Relaxed structures from a DFT study of the aqueous cleavage of the Si-O bond of Si(OH)3-OSi(OH)3 (a cluster model of SiO2) by OH⁻; 6 further explicit waters

They can include metastable forms and fragments. Learned potentials proposed many of the starting structures.

The reactants' complex (19 H, 14 O and 2 Si atoms, charge -1, singlet), relaxed in B3LYP-D4 in a continuum of water:
35
pbc="F F F"
O -1.207 -0.514 -1.791
Si 0.408 -0.631 -2.092
O 0.723 -2.134 -2.62
O 0.861 0.396 -3.28
O 1.241 -0.317 -0.723
Si 1.306 0.708 0.572
O 0.505 -0.026 1.818
O 0.686 2.13 0.226
O 2.886 0.754 1.066
O 1.063 2.901 -2.28
O -1.875 1.771 -0.548
O -0.339 3.568 2.233
O 0.071 -2.69 1.449
O 1.247 -3.93 -0.7
O -2.224 0.409 1.899
O -2.28 -1.943 0.369
H -1.523 0.352 -1.401
H 0.919 -2.829 -1.932
H 0.962 1.348 -3.006
H 0.441 -1.013 1.774
H 0.965 2.678 -1.304
H 3.506 1.238 0.5
H 1.948 3.285 -2.367
H -0.943 2.009 -0.285
H -2.242 1.408 0.284
H -1.138 3.078 2.479
H 0.058 3.034 1.489
H -0.841 -2.513 1.082
H -0.062 -3.242 2.234
H 0.874 -3.523 0.122
H 2.202 -3.984 -0.543
H -1.245 0.337 2.007
H -2.582 0.592 2.78
H -2.428 -1.166 0.953
H -1.94 -1.541 -0.462

The products' complex (19 H, 14 O and 2 Si atoms, charge -1, singlet), relaxed in B3LYP-D4 in a continuum of water:
35
pbc="F F F"
O 2.522 0.965 2.036
Si 1.883 1.112 0.545
O 2.269 -0.22 -0.384
O 2.505 2.469 -0.093
O 0.254 1.159 0.548
Si -0.629 -2.235 0.59
O 0.959 -2.639 0.369
O -1.249 -2.021 -0.931
O -1.333 -3.554 1.297
O 0.571 -0.764 -2.64
O 0.911 -0.61 3.512
O -3.19 0.271 1.514
O -3.07 -0.035 -1.232
O -0.804 1.567 -1.979
O 1.378 3.232 -2.427
O -0.83 -0.956 1.523
H 2.017 0.366 2.654
H 3.21 -0.415 -0.517
H 2.139 2.785 -0.964
H 1.522 -1.896 0.066
H -1.978 -1.351 -1.038
H -1.355 -4.378 0.79
H 1.275 -0.571 -1.989
H 0.215 -0.812 2.819
H 1.291 -1.47 3.749
H -3.036 1.173 1.832
H -2.302 -0.188 1.587
H -2.414 0.621 -1.55
H -3.198 0.182 -0.276
H -0.531 1.506 -1.034
H -0.365 0.774 -2.371
H 1.133 4.17 -2.435
H 0.522 2.74 -2.375
H -0.226 0.339 0.93
H -0.064 -1.313 -2.125

An intermediate (19 H, 14 O and 2 Si atoms, charge -1, singlet), relaxed in B3LYP-D4 in a continuum of water:
35
pbc="F F F"
O 0.036 -2.116 1.618
Si 0.469 -0.517 1.509
O 2.118 -0.378 1.523
O -0.163 0.3 2.715
O -0.01 0.007 0.021
Si -1.159 -0.014 -1.145
O -1.108 1.222 -2.269
O -2.496 -1.002 -1.01
O -0.297 -1.182 -2.123
O -2.209 1.32 -0.119
O -0.837 3.547 0.337
O 0.246 2.872 2.711
O 3.253 -1.753 -0.587
O -2.706 0.628 2.38
O 2.245 -0.408 -2.712
O 0.869 -3.265 -0.75
H 0.288 -2.652 0.827
H 2.594 -0.842 0.796
H -1.724 0.453 2.589
H -0.563 1.012 -3.04
H -3.28 -0.613 -0.6
H -0.793 -1.516 -2.885
H -1.702 2.177 0.004
H -0.411 3.343 1.216
H -0.102 3.638 -0.287
H -0.258 3.236 3.454
H 0.094 1.868 2.745
H 3.017 -1.251 -1.41
H 4.197 -1.958 -0.653
H -3.152 -0.226 2.482
H -2.462 1.033 0.812
H 2.489 -0.746 -3.586
H 1.306 -0.699 -2.573
H 0.418 -2.574 -1.294
H 1.793 -2.943 -0.696

An intermediate (19 H, 14 O and 2 Si atoms, charge -1, singlet), relaxed in B3LYP-D4 in a continuum of water:
35
pbc="F F F"
O 0.222 -2.941 1.051
Si 0.233 -1.351 1.464
O 1.778 -0.83 1.711
O -0.563 -1.191 2.878
O -0.427 -0.47 0.296
Si -1.452 -0.033 -0.93
O -2.331 -1.136 -1.864
O -1.521 1.638 -1.245
O -0.086 -0.255 -2.083
O -2.789 0.136 0.228
O 1.905 1.977 1.123
O -0.722 2.886 1.109
O 3.272 -1.273 -0.517
O -2.149 0.969 2.672
O 2.231 1.092 -1.514
O 1.064 -2.647 -1.57
H 0.493 -3.077 0.112
H 2.406 -1.017 0.96
H -1.15 -0.385 2.924
H -3.206 -1.32 -1.495
H -0.871 1.927 -1.902
H -0.353 -0.209 -3.012
H -3.566 0.587 -0.129
H 1.852 1.056 1.452
H 0.982 2.318 1.165
H -0.852 3.845 1.072
H -1.07 2.534 0.254
H 2.66 -1.902 -0.958
H 3.028 -0.405 -0.926
H -1.6 1.737 2.416
H -2.472 0.653 1.78
H 1.372 0.651 -1.735
H 2.09 1.492 -0.625
H 0.614 -1.799 -1.844
H 0.981 -3.255 -2.319
